Relaxed structures from a DFT study of SiCl2CH3 adsorbed on Si-terminated tetragonal WSi2(112)

They can include metastable forms and reference structures, such as a clean host or a free molecule. Learned potentials proposed many of the starting structures, and made any amorphous part.

A slab (CCl2H3Si61W24), relaxed in rev-vdW-DF2 with the first 48 atoms held:
91
Lattice="12.8777 0 0 -3.2607 9.6582 0 0 0 25" pbc="T T F"
Si 3.079 3.092 6
Si 9.518 3.092 6
Si -0.154 6.311 6
Si 6.285 6.311 6
Si 3.051 9.531 6
Si 9.49 9.531 6
Si 5.51 2.3 6.67
Si 11.949 2.3 6.67
Si 2.276 5.519 6.67
Si 8.715 5.519 6.67
Si -0.957 8.739 6.67
Si 5.482 8.739 6.67
W 1.479 1.485 7.322
W 7.918 1.485 7.322
W 4.685 4.705 7.322
W 11.124 4.705 7.322
W 1.451 7.924 7.322
W 7.89 7.924 7.322
Si 3.887 0.671 7.973
Si 10.326 0.671 7.973
Si 0.654 3.89 7.973
Si 7.093 3.89 7.973
Si 3.86 7.109 7.973
Si 10.299 7.109 7.973
Si 3.085 3.098 8.643
Si 9.524 3.098 8.643
Si -0.148 6.317 8.643
Si 6.29 6.317 8.643
Si 3.057 9.537 8.643
Si 9.496 9.537 8.643
W 5.493 2.283 9.294
W 11.932 2.283 9.294
W 2.26 5.503 9.294
W 8.699 5.503 9.294
W -0.973 8.722 9.294
W 5.465 8.722 9.294
Si 1.462 1.468 9.946
Si 7.901 1.468 9.946
Si 4.668 4.688 9.946
Si 11.107 4.688 9.946
Si 1.435 7.907 9.946
Si 7.874 7.907 9.946
Si 3.893 0.676 10.616
Si 10.332 0.676 10.616
Si 0.66 3.896 10.616
Si 7.099 3.896 10.616
Si 3.866 7.115 10.616
Si 10.304 7.115 10.616
W 3.079 3.091 11.274
W 9.514 3.09 11.272
W -0.155 6.311 11.276
W 6.291 6.306 11.263
W 3.046 9.534 11.268
W 9.49 9.528 11.271
Si 5.502 2.299 11.878
Si 11.938 2.298 11.877
Si 2.274 5.519 11.875
Si 8.707 5.519 11.879
Si -0.96 8.736 11.879
Si 5.483 8.739 11.875
Si 1.466 1.453 12.757
Si 7.901 1.453 12.757
Si 4.665 4.687 12.776
Si 11.107 4.674 12.765
Si 1.444 7.891 12.771
Si 7.875 7.892 12.764
W 3.917 0.704 13.187
W 10.355 0.701 13.184
W 0.677 3.917 13.169
W 7.116 3.92 13.178
W 3.89 7.137 13.154
W 10.33 7.14 13.18
Si 9.521 3.049 13.889
Si 3.063 3.058 13.886
Si -0.135 6.256 13.894
Si 6.282 6.267 13.886
Si 3.059 9.477 13.885
Si 9.496 9.486 13.887
Si -0.714 2.215 14.369
Si 5.697 2.218 14.377
Si 8.907 5.434 14.381
Si -0.764 8.653 14.379
Si 5.631 8.661 14.364
Si 2.483 5.414 14.464
Si 2.555 5.461 16.809
H 2.181 7.871 17.163
Cl 4.579 5.441 17.319
H 0.672 6.941 17.4
Cl 1.709 3.734 17.601
C 1.755 6.951 17.593
H 1.923 6.955 18.68

A slab (CCl2H3Si61W24), relaxed in rev-vdW-DF2 with the first 48 atoms held:
91
Lattice="12.8777 0 0 -3.2607 9.6582 0 0 0 25" pbc="T T F"
Si 3.079 3.092 6
Si 9.518 3.092 6
Si -0.154 6.311 6
Si 6.285 6.311 6
Si 3.051 9.531 6
Si 9.49 9.531 6
Si 5.51 2.3 6.67
Si 11.949 2.3 6.67
Si 2.276 5.519 6.67
Si 8.715 5.519 6.67
Si -0.957 8.739 6.67
Si 5.482 8.739 6.67
W 1.479 1.485 7.322
W 7.918 1.485 7.322
W 4.685 4.705 7.322
W 11.124 4.705 7.322
W 1.451 7.924 7.322
W 7.89 7.924 7.322
Si 3.887 0.671 7.973
Si 10.326 0.671 7.973
Si 0.654 3.89 7.973
Si 7.093 3.89 7.973
Si 3.86 7.109 7.973
Si 10.299 7.109 7.973
Si 3.085 3.098 8.643
Si 9.524 3.098 8.643
Si -0.148 6.317 8.643
Si 6.29 6.317 8.643
Si 3.057 9.537 8.643
Si 9.496 9.537 8.643
W 5.493 2.283 9.294
W 11.932 2.283 9.294
W 2.26 5.503 9.294
W 8.699 5.503 9.294
W -0.973 8.722 9.294
W 5.465 8.722 9.294
Si 1.462 1.468 9.946
Si 7.901 1.468 9.946
Si 4.668 4.688 9.946
Si 11.107 4.688 9.946
Si 1.435 7.907 9.946
Si 7.874 7.907 9.946
Si 3.893 0.676 10.616
Si 10.332 0.676 10.616
Si 0.66 3.896 10.616
Si 7.099 3.896 10.616
Si 3.866 7.115 10.616
Si 10.304 7.115 10.616
W 3.078 3.09 11.275
W 9.525 3.086 11.263
W -0.154 6.309 11.271
W 6.279 6.315 11.268
W 3.051 9.53 11.276
W 9.487 9.528 11.271
Si 5.507 2.299 11.873
Si 11.94 2.3 11.88
Si 2.272 5.517 11.877
Si 8.717 5.519 11.874
Si -0.967 8.736 11.878
Si 5.474 8.738 11.878
Si 1.462 1.454 12.764
Si 7.9 1.468 12.777
Si 4.677 4.671 12.773
Si 11.107 4.673 12.766
Si 1.437 7.892 12.759
Si 7.873 7.891 12.755
W 3.909 0.698 13.172
W 10.35 0.7 13.179
W 0.686 3.921 13.18
W 7.124 3.918 13.151
W 3.89 7.143 13.187
W 10.326 7.14 13.184
Si 3.098 3.037 13.892
Si 9.516 3.05 13.887
Si -0.149 6.266 13.886
Si 6.29 6.253 13.891
Si 3.038 9.503 13.886
Si 9.494 9.487 13.888
Si -0.736 2.214 14.381
Si 2.48 5.427 14.375
Si 8.851 5.45 14.365
Si -0.746 8.652 14.372
Si 5.674 8.652 14.376
Si 5.707 2.212 14.46
Si 5.718 2.295 16.802
H 3.68 1.068 17.448
Cl 7.716 2.162 17.383
Cl 5.023 4.18 17.359
H 1.85 9.655 17.455
C 4.744 1 17.72
H 4.848 1.142 18.806

A slab (CCl2H3Si61W24), relaxed in rev-vdW-DF2 with the first 48 atoms held:
91
Lattice="12.8777 0 0 -3.2607 9.6582 0 0 0 25" pbc="T T F"
Si 3.079 3.092 6
Si 9.518 3.092 6
Si -0.154 6.311 6
Si 6.285 6.311 6
Si 3.051 9.531 6
Si 9.49 9.531 6
Si 5.51 2.3 6.67
Si 11.949 2.3 6.67
Si 2.276 5.519 6.67
Si 8.715 5.519 6.67
Si -0.957 8.739 6.67
Si 5.482 8.739 6.67
W 1.479 1.485 7.322
W 7.918 1.485 7.322
W 4.685 4.705 7.322
W 11.124 4.705 7.322
W 1.451 7.924 7.322
W 7.89 7.924 7.322
Si 3.887 0.671 7.973
Si 10.326 0.671 7.973
Si 0.654 3.89 7.973
Si 7.093 3.89 7.973
Si 3.86 7.109 7.973
Si 10.299 7.109 7.973
Si 3.085 3.098 8.643
Si 9.524 3.098 8.643
Si -0.148 6.317 8.643
Si 6.29 6.317 8.643
Si 3.057 9.537 8.643
Si 9.496 9.537 8.643
W 5.493 2.283 9.294
W 11.932 2.283 9.294
W 2.26 5.503 9.294
W 8.699 5.503 9.294
W -0.973 8.722 9.294
W 5.465 8.722 9.294
Si 1.462 1.468 9.946
Si 7.901 1.468 9.946
Si 4.668 4.688 9.946
Si 11.107 4.688 9.946
Si 1.435 7.907 9.946
Si 7.874 7.907 9.946
Si 3.893 0.676 10.616
Si 10.332 0.676 10.616
Si 0.66 3.896 10.616
Si 7.099 3.896 10.616
Si 3.866 7.115 10.616
Si 10.304 7.115 10.616
W 3.072 3.099 11.259
W 9.514 3.087 11.277
W -0.159 6.311 11.28
W 6.279 6.311 11.303
W 3.059 9.507 11.328
W 9.485 9.52 11.268
Si 5.518 2.291 11.885
Si 11.943 2.305 11.87
Si 2.249 5.528 11.868
Si 8.713 5.503 11.89
Si -0.961 8.729 11.882
Si 5.454 8.757 11.882
Si 7.937 7.89 12.648
Si 1.44 1.443 12.735
Si 4.645 4.68 12.706
Si 7.935 1.472 12.782
Si 11.116 4.673 12.759
Si 1.426 7.912 12.778
W 3.888 0.72 13.162
W 10.386 0.706 13.171
W 0.68 3.914 13.174
W 7.123 3.918 13.182
W 10.332 7.142 13.187
W 3.885 7.102 13.27
Si 3.038 3.046 13.837
Si 6.243 0.077 13.905
Si 9.533 3.034 13.9
Si 6.263 6.182 13.928
Si -0.123 6.293 13.898
Si 9.496 9.491 13.89
Si 6.029 8.48 14.341
Si -0.731 2.231 14.365
Si 5.406 2.529 14.421
Si 8.974 5.386 14.4
Si -0.877 8.765 14.402
Si 2.446 5.368 14.477
Si 3.433 8.071 15.499
H 1.172 7.978 16.505
Cl 2.46 5.045 16.583
Cl 5.254 8.591 16.685
C 2.167 8.27 16.871
H 2.14 9.329 17.169
H 2.427 7.647 17.736

A slab (CCl2H3Si61W24), relaxed in rev-vdW-DF2 with the first 48 atoms held:
91
Lattice="12.8777 0 0 -3.2607 9.6582 0 0 0 25" pbc="T T F"
Si 3.079 3.092 6
Si 9.518 3.092 6
Si -0.154 6.311 6
Si 6.285 6.311 6
Si 3.051 9.531 6
Si 9.49 9.531 6
Si 5.51 2.3 6.67
Si 11.949 2.3 6.67
Si 2.276 5.519 6.67
Si 8.715 5.519 6.67
Si -0.957 8.739 6.67
Si 5.482 8.739 6.67
W 1.479 1.485 7.322
W 7.918 1.485 7.322
W 4.685 4.705 7.322
W 11.124 4.705 7.322
W 1.451 7.924 7.322
W 7.89 7.924 7.322
Si 3.887 0.671 7.973
Si 10.326 0.671 7.973
Si 0.654 3.89 7.973
Si 7.093 3.89 7.973
Si 3.86 7.109 7.973
Si 10.299 7.109 7.973
Si 3.085 3.098 8.643
Si 9.524 3.098 8.643
Si -0.148 6.317 8.643
Si 6.29 6.317 8.643
Si 3.057 9.537 8.643
Si 9.496 9.537 8.643
W 5.493 2.283 9.294
W 11.932 2.283 9.294
W 2.26 5.503 9.294
W 8.699 5.503 9.294
W -0.973 8.722 9.294
W 5.465 8.722 9.294
Si 1.462 1.468 9.946
Si 7.901 1.468 9.946
Si 4.668 4.688 9.946
Si 11.107 4.688 9.946
Si 1.435 7.907 9.946
Si 7.874 7.907 9.946
Si 3.893 0.676 10.616
Si 10.332 0.676 10.616
Si 0.66 3.896 10.616
Si 7.099 3.896 10.616
Si 3.866 7.115 10.616
Si 10.304 7.115 10.616
W 3.075 3.09 11.271
W 9.518 3.091 11.276
W -0.147 6.306 11.263
W 6.283 6.309 11.275
W 3.051 9.529 11.271
W 9.485 9.535 11.268
Si 5.5 2.298 11.878
Si 11.941 2.299 11.878
Si 2.268 5.519 11.88
Si 8.712 5.518 11.873
Si -0.955 8.738 11.874
Si 5.478 8.737 11.877
Si 1.461 1.452 12.755
Si 7.904 1.453 12.759
Si 4.668 4.673 12.763
Si 11.105 4.688 12.777
Si 1.435 7.892 12.766
Si 7.883 7.89 12.773
W 3.915 0.701 13.184
W 10.356 0.705 13.187
W 0.678 3.919 13.179
W 7.115 3.917 13.172
W 3.892 7.14 13.18
W 10.33 7.137 13.151
Si 3.082 3.048 13.888
Si 9.504 3.065 13.886
Si -0.156 6.27 13.887
Si 6.304 6.257 13.892
Si 3.057 9.486 13.886
Si 9.495 9.473 13.891
Si -0.738 2.214 14.376
Si 5.719 2.214 14.373
Si 2.469 5.434 14.381
Si 5.684 8.648 14.375
Si -0.822 8.671 14.365
Si 8.91 5.434 14.46
Si 8.913 5.517 16.801
H 8.261 3.229 17.448
H 6.85 4.326 17.434
Cl 10.905 5.35 17.392
Cl 8.247 7.414 17.356
C 7.911 4.239 17.713
H 8.01 4.377 18.8

A slab (CCl2H3Si61W24), relaxed in rev-vdW-DF2 with the first 48 atoms held:
91
Lattice="12.8777 0 0 -3.2607 9.6582 0 0 0 25" pbc="T T F"
Si 3.079 3.092 6
Si 9.518 3.092 6
Si -0.154 6.311 6
Si 6.285 6.311 6
Si 3.051 9.531 6
Si 9.49 9.531 6
Si 5.51 2.3 6.67
Si 11.949 2.3 6.67
Si 2.276 5.519 6.67
Si 8.715 5.519 6.67
Si -0.957 8.739 6.67
Si 5.482 8.739 6.67
W 1.479 1.485 7.322
W 7.918 1.485 7.322
W 4.685 4.705 7.322
W 11.124 4.705 7.322
W 1.451 7.924 7.322
W 7.89 7.924 7.322
Si 3.887 0.671 7.973
Si 10.326 0.671 7.973
Si 0.654 3.89 7.973
Si 7.093 3.89 7.973
Si 3.86 7.109 7.973
Si 10.299 7.109 7.973
Si 3.085 3.098 8.643
Si 9.524 3.098 8.643
Si -0.148 6.317 8.643
Si 6.29 6.317 8.643
Si 3.057 9.537 8.643
Si 9.496 9.537 8.643
W 5.493 2.283 9.294
W 11.932 2.283 9.294
W 2.26 5.503 9.294
W 8.699 5.503 9.294
W -0.973 8.722 9.294
W 5.465 8.722 9.294
Si 1.462 1.468 9.946
Si 7.901 1.468 9.946
Si 4.668 4.688 9.946
Si 11.107 4.688 9.946
Si 1.435 7.907 9.946
Si 7.874 7.907 9.946
Si 3.893 0.676 10.616
Si 10.332 0.676 10.616
Si 0.66 3.896 10.616
Si 7.099 3.896 10.616
Si 3.866 7.115 10.616
Si 10.304 7.115 10.616
W 3.078 3.091 11.276
W 9.524 3.087 11.263
W -0.154 6.309 11.271
W 6.279 6.315 11.268
W 3.052 9.53 11.274
W 9.486 9.529 11.272
Si 5.507 2.299 11.874
Si 11.94 2.299 11.879
Si 2.273 5.516 11.879
Si 8.716 5.519 11.875
Si -0.967 8.737 11.877
Si 5.474 8.738 11.878
Si 1.462 1.455 12.765
Si 7.898 1.467 12.776
Si 4.677 4.671 12.771
Si 11.108 4.673 12.764
Si 1.438 7.892 12.758
Si 7.874 7.892 12.757
W 3.91 0.698 13.169
W 10.349 0.7 13.178
W 0.685 3.921 13.18
W 7.123 3.918 13.154
W 3.889 7.143 13.187
W 10.327 7.14 13.184
Si 3.098 3.037 13.895
Si 9.515 3.048 13.886
Si -0.149 6.267 13.887
Si 6.292 6.258 13.885
Si 3.035 9.498 13.886
Si 9.494 9.488 13.889
Si -0.738 2.216 14.381
Si 2.468 5.435 14.379
Si 8.864 5.442 14.365
Si -0.742 8.654 14.369
Si 5.669 8.657 14.377
Si 5.714 2.196 14.463
Si 5.794 2.248 16.809
H 5.455 4.665 17.156
Cl 7.82 2.2 17.309
H 3.935 3.757 17.404
Cl 4.927 0.536 17.609
C 5.019 3.753 17.591
H 5.194 3.757 18.677
